Relaxed structures from a DFT study of COH adsorbed on Si-terminated Mo3Si(110)

They can include metastable forms and reference structures, such as a clean host or a free molecule. Learned potentials proposed many of the starting structures, and made any amorphous part.

A slab (CHMo48OSi24), relaxed in rev-vdW-DF2 with the first 32 atoms held:
75
Lattice="11.9807 0 0 -3.9936 11.2955 0 0 0 22.5" pbc="T T F"
Si 5.99 0 6
Si 9.984 1.412 6
Si 1.997 2.824 6
Si 5.99 4.236 6
Si -1.997 5.648 6
Si 1.997 7.06 6
Si 5.99 8.472 6
Si -1.997 9.884 6
Mo 0.499 0.706 6.865
Mo 3.494 0.706 6.865
Mo -0.499 3.53 6.865
Mo 8.486 3.53 6.865
Mo 4.493 6.354 6.865
Mo 7.488 6.354 6.865
Mo 0.499 9.178 6.865
Mo 3.494 9.178 6.865
Mo 7.987 0.706 7.729
Mo 5.99 2.118 7.729
Mo 3.994 3.53 7.729
Mo 1.997 4.942 7.729
Mo 0 6.354 7.729
Mo -1.997 7.766 7.729
Mo 7.987 9.178 7.729
Mo 5.99 10.589 7.729
Mo 1.498 2.118 8.594
Mo 10.483 2.118 8.594
Mo 6.489 4.942 8.594
Mo 9.485 4.942 8.594
Mo 2.496 7.766 8.594
Mo 5.491 7.766 8.594
Mo -1.498 10.589 8.594
Mo 1.498 10.589 8.594
Si 0.006 0.012 9.432
Si 3.985 1.402 9.438
Si 7.992 2.842 9.441
Si -0.006 4.225 9.43
Si 4 5.66 9.429
Si 7.982 7.042 9.44
Si 0.009 8.482 9.438
Si 3.987 9.871 9.432
Mo 9.421 0.622 10.319
Mo 6.549 0.796 10.315
Mo 5.42 3.457 10.322
Mo 2.551 3.613 10.322
Mo 1.441 6.27 10.325
Mo -1.427 6.427 10.321
Mo -2.555 9.088 10.315
Mo 6.553 9.263 10.319
Mo 1.987 0.684 11.144
Mo 2.005 9.199 11.145
Mo 0.002 2.123 11.155
Mo 9.98 3.529 11.172
Mo 7.987 4.943 11.168
Mo 5.997 6.358 11.17
Mo 3.992 7.763 11.155
Mo 0 10.59 11.16
Mo 4.44 2.047 12.108
Mo 7.524 2.192 12.108
Mo 8.449 7.694 12.107
Mo -0.449 7.834 12.11
Mo 4.446 10.526 12.105
Mo 7.535 10.656 12.104
Mo 0.481 4.824 12.164
Mo 3.519 5.059 12.152
Si 6.036 0.072 12.689
Si 9.938 1.348 12.687
Si 2.058 2.836 12.69
Si 5.93 4.185 12.707
Si -1.938 5.702 12.706
Si 1.935 7.045 12.692
Si 6.036 8.539 12.687
Si -2.043 9.812 12.688
C 2.002 4.939 13.629
O 1.958 4.919 14.986
H 2.856 5.066 15.347

A slab (CHMo48OSi24), relaxed in rev-vdW-DF2 with the first 32 atoms held:
75
Lattice="11.9807 0 0 -3.9936 11.2955 0 0 0 22.5" pbc="T T F"
Si 5.99 0 6
Si 9.984 1.412 6
Si 1.997 2.824 6
Si 5.99 4.236 6
Si -1.997 5.648 6
Si 1.997 7.06 6
Si 5.99 8.472 6
Si -1.997 9.884 6
Mo 0.499 0.706 6.865
Mo 3.494 0.706 6.865
Mo -0.499 3.53 6.865
Mo 8.486 3.53 6.865
Mo 4.493 6.354 6.865
Mo 7.488 6.354 6.865
Mo 0.499 9.178 6.865
Mo 3.494 9.178 6.865
Mo 7.987 0.706 7.729
Mo 5.99 2.118 7.729
Mo 3.994 3.53 7.729
Mo 1.997 4.942 7.729
Mo 0 6.354 7.729
Mo -1.997 7.766 7.729
Mo 7.987 9.178 7.729
Mo 5.99 10.589 7.729
Mo 1.498 2.118 8.594
Mo 10.483 2.118 8.594
Mo 6.489 4.942 8.594
Mo 9.485 4.942 8.594
Mo 2.496 7.766 8.594
Mo 5.491 7.766 8.594
Mo -1.498 10.589 8.594
Mo 1.498 10.589 8.594
Si 0.005 0.018 9.44
Si 3.987 1.399 9.429
Si 7.993 2.835 9.43
Si -0.005 4.218 9.44
Si 4.002 5.658 9.438
Si 7.981 7.047 9.432
Si 0.006 8.484 9.432
Si 3.984 9.874 9.438
Mo 9.414 0.633 10.321
Mo 6.546 0.79 10.325
Mo 5.436 3.447 10.322
Mo 2.567 3.603 10.322
Mo 1.439 6.263 10.315
Mo -1.434 6.438 10.319
Mo -2.559 9.093 10.319
Mo 6.548 9.268 10.315
Mo 5.999 6.375 11.144
Mo 1.988 9.156 11.144
Mo 1.99 0.702 11.17
Mo 0 2.117 11.168
Mo 9.988 3.531 11.172
Mo 7.985 4.938 11.155
Mo 3.994 7.766 11.16
Mo 0.001 10.593 11.155
Mo 0.463 4.869 12.108
Mo 3.546 5.013 12.108
Mo 8.439 7.7 12.104
Mo -0.453 7.829 12.105
Mo 4.442 10.522 12.11
Mo 7.524 10.662 12.107
Mo 4.468 2.002 12.153
Mo 7.506 2.236 12.163
Si 6.051 0.014 12.691
Si 9.924 1.358 12.706
Si 2.055 2.876 12.707
Si 5.929 4.223 12.691
Si -1.951 5.713 12.687
Si 1.951 6.989 12.689
Si 6.036 8.544 12.688
Si -2.044 9.817 12.687
C 5.985 2.132 13.629
O 6.029 2.148 14.986
H 5.132 1.999 15.347

A slab (CHMo48OSi24), relaxed in rev-vdW-DF2 with the first 32 atoms held:
75
Lattice="11.9807 0 0 -3.9936 11.2955 0 0 0 22.5" pbc="T T F"
Si 5.99 0 6
Si 9.984 1.412 6
Si 1.997 2.824 6
Si 5.99 4.236 6
Si -1.997 5.648 6
Si 1.997 7.06 6
Si 5.99 8.472 6
Si -1.997 9.884 6
Mo 0.499 0.706 6.865
Mo 3.494 0.706 6.865
Mo -0.499 3.53 6.865
Mo 8.486 3.53 6.865
Mo 4.493 6.354 6.865
Mo 7.488 6.354 6.865
Mo 0.499 9.178 6.865
Mo 3.494 9.178 6.865
Mo 7.987 0.706 7.729
Mo 5.99 2.118 7.729
Mo 3.994 3.53 7.729
Mo 1.997 4.942 7.729
Mo 0 6.354 7.729
Mo -1.997 7.766 7.729
Mo 7.987 9.178 7.729
Mo 5.99 10.589 7.729
Mo 1.498 2.118 8.594
Mo 10.483 2.118 8.594
Mo 6.489 4.942 8.594
Mo 9.485 4.942 8.594
Mo 2.496 7.766 8.594
Mo 5.491 7.766 8.594
Mo -1.498 10.589 8.594
Mo 1.498 10.589 8.594
Si 0.005 0.005 9.43
Si 3.982 1.403 9.44
Si 7.992 2.836 9.438
Si -0.007 4.218 9.436
Si 4.001 5.658 9.42
Si 7.978 7.049 9.432
Si 0.012 8.482 9.44
Si 3.982 9.869 9.439
Mo 9.424 0.618 10.319
Mo 6.546 0.792 10.32
Mo 5.425 3.46 10.329
Mo 1.456 6.264 10.316
Mo -1.429 6.435 10.32
Mo -2.555 9.09 10.316
Mo 6.55 9.26 10.322
Mo 2.556 3.615 10.351
Mo 1.985 0.685 11.147
Mo 8 4.953 11.142
Mo -0.03 2.093 11.151
Mo 9.976 3.525 11.161
Mo 5.986 6.353 11.164
Mo 3.991 7.759 11.17
Mo 1.996 9.176 11.16
Mo 0.001 10.585 11.166
Mo 4.429 2.048 12.093
Mo 7.531 2.187 12.107
Mo 0.428 4.878 12.074
Mo 8.443 7.702 12.108
Mo -0.441 7.825 12.109
Mo 4.439 10.52 12.108
Mo 7.532 10.651 12.108
Mo 3.578 4.989 12.205
Si 6.027 0.065 12.697
Si 9.92 1.337 12.693
Si 1.942 2.787 12.696
Si 6.027 4.197 12.691
Si -1.957 5.714 12.693
Si 1.959 6.999 12.7
Si 6.036 8.534 12.69
Si -2.042 9.809 12.687
C 3.197 3.701 13.753
O 3.425 3.518 15.065
H 4.035 4.213 15.386

A slab (CHMo48OSi24), relaxed in rev-vdW-DF2 with the first 32 atoms held:
75
Lattice="11.9807 0 0 -3.9936 11.2955 0 0 0 22.5" pbc="T T F"
Si 5.99 0 6
Si 9.984 1.412 6
Si 1.997 2.824 6
Si 5.99 4.236 6
Si -1.997 5.648 6
Si 1.997 7.06 6
Si 5.99 8.472 6
Si -1.997 9.884 6
Mo 0.499 0.706 6.865
Mo 3.494 0.706 6.865
Mo -0.499 3.53 6.865
Mo 8.486 3.53 6.865
Mo 4.493 6.354 6.865
Mo 7.488 6.354 6.865
Mo 0.499 9.178 6.865
Mo 3.494 9.178 6.865
Mo 7.987 0.706 7.729
Mo 5.99 2.118 7.729
Mo 3.994 3.53 7.729
Mo 1.997 4.942 7.729
Mo 0 6.354 7.729
Mo -1.997 7.766 7.729
Mo 7.987 9.178 7.729
Mo 5.99 10.589 7.729
Mo 1.498 2.118 8.594
Mo 10.483 2.118 8.594
Mo 6.489 4.942 8.594
Mo 9.485 4.942 8.594
Mo 2.496 7.766 8.594
Mo 5.491 7.766 8.594
Mo -1.498 10.589 8.594
Mo 1.498 10.589 8.594
Si 0.015 0.012 9.436
Si 3.991 1.405 9.43
Si 7.994 2.836 9.431
Si -0.009 4.227 9.438
Si 4.004 5.664 9.44
Si 7.98 7.05 9.42
Si 0.005 8.486 9.44
Si 3.988 9.869 9.44
Mo 9.431 0.614 10.32
Mo 6.553 0.791 10.316
Mo 5.433 3.445 10.322
Mo 2.559 3.616 10.319
Mo 1.436 6.271 10.32
Mo -1.454 6.439 10.33
Mo 6.561 9.246 10.316
Mo -2.556 9.093 10.351
Mo 9.978 3.513 11.141
Mo 0.016 10.608 11.147
Mo 2.011 0.742 11.151
Mo 0.002 2.127 11.161
Mo 7.987 4.946 11.164
Mo 5.996 6.359 11.171
Mo 3.995 7.767 11.16
Mo 2.002 9.178 11.166
Mo 4.45 2.056 12.107
Mo 7.534 2.18 12.108
Mo 0.449 4.878 12.107
Mo 3.542 5.016 12.108
Mo -0.456 7.851 12.094
Mo 4.456 10.515 12.109
Mo 7.524 10.678 12.075
Mo 8.472 7.671 12.204
Si 6.046 0.067 12.687
Si 9.935 1.352 12.693
Si 2.046 2.91 12.693
Si 5.946 4.172 12.69
Si -1.948 5.623 12.69
Si 1.947 7.004 12.697
Si 6.037 8.528 12.701
Si -1.982 9.948 12.697
C -2.405 8.449 13.748
O -2.151 8.291 15.058
H -2.604 7.485 15.38

A slab (CHMo48OSi24), relaxed in rev-vdW-DF2 with the first 32 atoms held:
75
Lattice="11.9807 0 0 -3.9936 11.2955 0 0 0 22.5" pbc="T T F"
Si 5.99 0 6
Si 9.984 1.412 6
Si 1.997 2.824 6
Si 5.99 4.236 6
Si -1.997 5.648 6
Si 1.997 7.06 6
Si 5.99 8.472 6
Si -1.997 9.884 6
Mo 0.499 0.706 6.865
Mo 3.494 0.706 6.865
Mo -0.499 3.53 6.865
Mo 8.486 3.53 6.865
Mo 4.493 6.354 6.865
Mo 7.488 6.354 6.865
Mo 0.499 9.178 6.865
Mo 3.494 9.178 6.865
Mo 7.987 0.706 7.729
Mo 5.99 2.118 7.729
Mo 3.994 3.53 7.729
Mo 1.997 4.942 7.729
Mo 0 6.354 7.729
Mo -1.997 7.766 7.729
Mo 7.987 9.178 7.729
Mo 5.99 10.589 7.729
Mo 1.498 2.118 8.594
Mo 10.483 2.118 8.594
Mo 6.489 4.942 8.594
Mo 9.485 4.942 8.594
Mo 2.496 7.766 8.594
Mo 5.491 7.766 8.594
Mo -1.498 10.589 8.594
Mo 1.498 10.589 8.594
Si 0.015 0.011 9.441
Si 3.978 1.401 9.44
Si 7.997 2.833 9.431
Si -0.008 4.226 9.43
Si 3.999 5.66 9.438
Si 7.98 7.048 9.438
Si 0.009 8.482 9.429
Si 3.984 9.874 9.432
Mo 9.427 0.619 10.319
Mo 6.548 0.794 10.319
Mo 5.426 3.445 10.315
Mo 2.541 3.621 10.321
Mo 1.437 6.273 10.325
Mo -1.438 6.434 10.322
Mo -2.542 9.086 10.322
Mo 6.555 9.264 10.315
Mo 7.969 4.926 11.144
Mo 4.01 7.781 11.145
Mo 1.997 0.707 11.168
Mo 0 2.114 11.171
Mo 9.987 3.533 11.155
Mo 5.99 6.354 11.16
Mo 1.994 9.175 11.155
Mo 0.001 10.597 11.17
Mo 4.436 2.059 12.107
Mo 7.534 2.184 12.104
Mo 3.542 5.012 12.11
Mo 8.437 7.693 12.108
Mo 4.448 10.524 12.105
Mo 7.545 10.648 12.108
Mo 0.394 4.885 12.164
Mo -0.397 7.828 12.152
Si 6.037 0.066 12.687
Si 9.938 1.347 12.687
Si 2.028 2.898 12.706
Si 5.938 4.168 12.688
Si -2.007 5.709 12.69
Si 2.002 6.997 12.693
Si 6.042 8.539 12.689
Si -2.025 9.81 12.707
C -0.001 6.361 13.629
O -0.004 6.312 14.985
H -0.164 7.206 15.348
